Relaxed structures: I-42d CuGaS2(110) on Fm-3m ZrO2(110)

1 cell of CuGaS2(110) on 2 of ZrO2(110), with [1-1-1] along [1-1-2]; the film is strained by −2.9% and −4.2% in the plane and +2.9% along its normal. The learned potential PET-MAD placed the film on the substrate, for up to three pairs of terminations. DFT then relaxed up to 6 Å on each side of the interface, with the rest of the substrate held and the rest of the film rigid, and the same atoms of each slab alone.

The interface (12 Cu, 12 Ga, 44 O, 24 S and 22 Zr atoms), relaxed in r2SCAN+rVV10:
114
Lattice="3.5926 5.0807 0 -3.5926 5.0807 0 0 0 56" pbc="T T F"
O -1.797 3.863 7.144
O 1.796 3.863 7.144
O -1.796 6.308 7.145
O 1.796 6.308 7.145
Zr -3.592 5.079 7.408
Zr 0.001 5.079 7.408
Zr -1.795 2.539 8.799
Zr -1.795 7.62 8.799
O 0.001 1.272 8.981
O 0.002 3.796 8.98
O 0.001 6.353 8.981
O 0.002 8.877 8.98
Zr 0 0 10.848
O -1.796 3.819 10.775
O 1.797 3.819 10.775
Zr 0 5.081 10.848
O -1.796 6.352 10.775
O 1.797 6.352 10.775
O 0 1.27 12.564
Zr -1.796 2.54 12.564
Zr 1.796 2.54 12.564
O 0 3.811 12.564
O 0 6.351 12.564
O 0 8.891 12.564
Zr 0 0 14.36
O -1.796 3.811 14.36
O 1.796 3.811 14.36
Zr 0 5.081 14.36
O -1.796 6.351 14.36
O 1.796 6.351 14.36
O 0 1.27 16.156
Zr -1.796 2.54 16.156
Zr 1.796 2.54 16.156
O 0 3.811 16.156
O 0 6.351 16.156
O 0 8.891 16.156
Zr 0 0 17.953
O -1.796 3.811 17.953
O 1.796 3.811 17.953
Zr 0 5.081 17.953
O -1.796 6.351 17.953
O 1.796 6.351 17.953
O 0 1.27 19.749
Zr -1.796 2.54 19.749
Zr 1.796 2.54 19.749
O 0 3.811 19.749
O 0 6.351 19.749
O 0 8.891 19.749
O -1.792 3.845 21.537
O 1.791 3.87 21.511
Zr 0.026 5.08 21.53
Zr 3.566 5.08 21.518
O 1.798 6.397 21.519
O -1.798 6.387 21.596
Zr -1.805 2.601 23.319
O -0.006 3.727 23.285
O 0 8.813 23.256
O -0.088 1.214 23.402
O 0.089 6.295 23.406
Zr -1.79 7.586 23.462
O 1.809 4.023 24.86
O -1.822 3.911 24.957
Zr -0.022 4.99 25.048
Zr 0.009 10.102 25.016
O -1.792 6.421 25.255
O 1.797 6.364 25.641
Cu -1.846 7.215 27.163
Ga 1.864 7.45 27.158
S 0.059 3.684 27.315
S -0.059 8.689 27.328
S 1.76 6.224 29.128
S -1.805 6.151 29.156
Ga -0.058 9.946 29.239
Cu 0.008 4.825 29.254
S -0.037 3.625 31.133
Cu 1.767 7.347 31.094
Ga -1.824 7.367 31.093
S -0.018 8.711 31.129
Ga -0.021 4.846 33.04
S -1.828 6.182 33.039
S 1.787 6.18 33.043
Cu -0.021 9.893 33.042
S -0.009 3.641 34.968
Cu -1.818 7.355 34.973
Ga 1.777 7.385 34.971
S -0.031 8.721 34.973
Cu -0.021 4.813 36.903
S -1.805 6.18 36.904
S 1.764 6.182 36.9
Ga -0.021 9.927 36.901
S -0.031 3.641 38.834
Ga -1.816 7.385 38.832
Cu 1.775 7.355 38.834
S -0.009 8.722 38.83
Ga -0.021 4.846 40.762
S -1.828 6.182 40.761
S 1.787 6.18 40.765
Cu -0.021 9.893 40.764
S -0.009 3.641 42.69
Cu -1.818 7.355 42.694
Ga 1.777 7.385 42.693
S -0.031 8.721 42.695
Cu -0.022 4.838 44.598
S -1.805 6.214 44.625
Ga 0.003 9.934 44.606
S 1.783 6.195 44.655
S -0.119 3.65 46.529
S 0.035 8.672 46.488
Ga -1.867 7.45 46.561
Cu 1.757 7.16 46.787
Cu -0.065 0.155 47.919
Ga 0.125 5.343 47.983
S -1.799 6.318 48.516
S 1.853 6.247 48.877

The strained slab of I-42d CuGaS2(110) alone (12 Cu, 12 Ga and 24 S atoms), relaxed in r2SCAN+rVV10:
48
Lattice="3.5926 5.0807 0 -3.5926 5.0807 0 0 0 35.84" pbc="T T F"
S 0.021 3.781 6.885
S -0.043 8.937 7.272
Ga -1.705 2.876 7.794
Cu 1.686 2.773 7.858
Cu -0.069 4.712 8.968
Ga 3.483 4.985 9.229
S -1.802 6.211 9.297
S 1.637 6.27 9.259
S -0.048 3.744 11.126
Ga -1.832 7.476 11.182
Cu 1.741 7.469 11.187
S -0.047 8.838 11.162
Ga -0.057 4.932 13.094
S -1.865 6.268 13.092
S 1.751 6.267 13.096
Cu -0.057 9.979 13.095
S -0.045 3.728 15.022
Cu -1.854 7.441 15.026
Ga 1.74 7.471 15.025
S -0.067 8.807 15.027
Cu -0.057 4.899 16.956
S -1.841 6.266 16.957
S 1.728 6.268 16.953
Ga -0.057 10.013 16.955
S -0.068 3.727 18.888
Cu 1.739 7.441 18.887
Ga -1.852 7.471 18.886
S -0.045 8.808 18.883
Ga -0.057 4.932 20.816
S -1.865 6.268 20.814
S 1.751 6.267 20.818
Cu -0.057 9.979 20.817
S -0.045 3.728 22.744
Cu -1.854 7.441 22.748
Ga 1.74 7.471 22.747
S -0.067 8.807 22.749
Cu -0.058 4.924 24.652
S -1.842 6.3 24.678
S 1.747 6.281 24.708
Ga -0.033 10.02 24.66
S -0.002 8.758 26.541
Ga 1.689 2.455 26.614
S -0.155 3.736 26.583
Cu 1.721 7.246 26.841
Cu -0.101 0.241 27.973
Ga 0.089 5.43 28.037
S -1.836 6.404 28.57
S 1.817 6.333 28.931
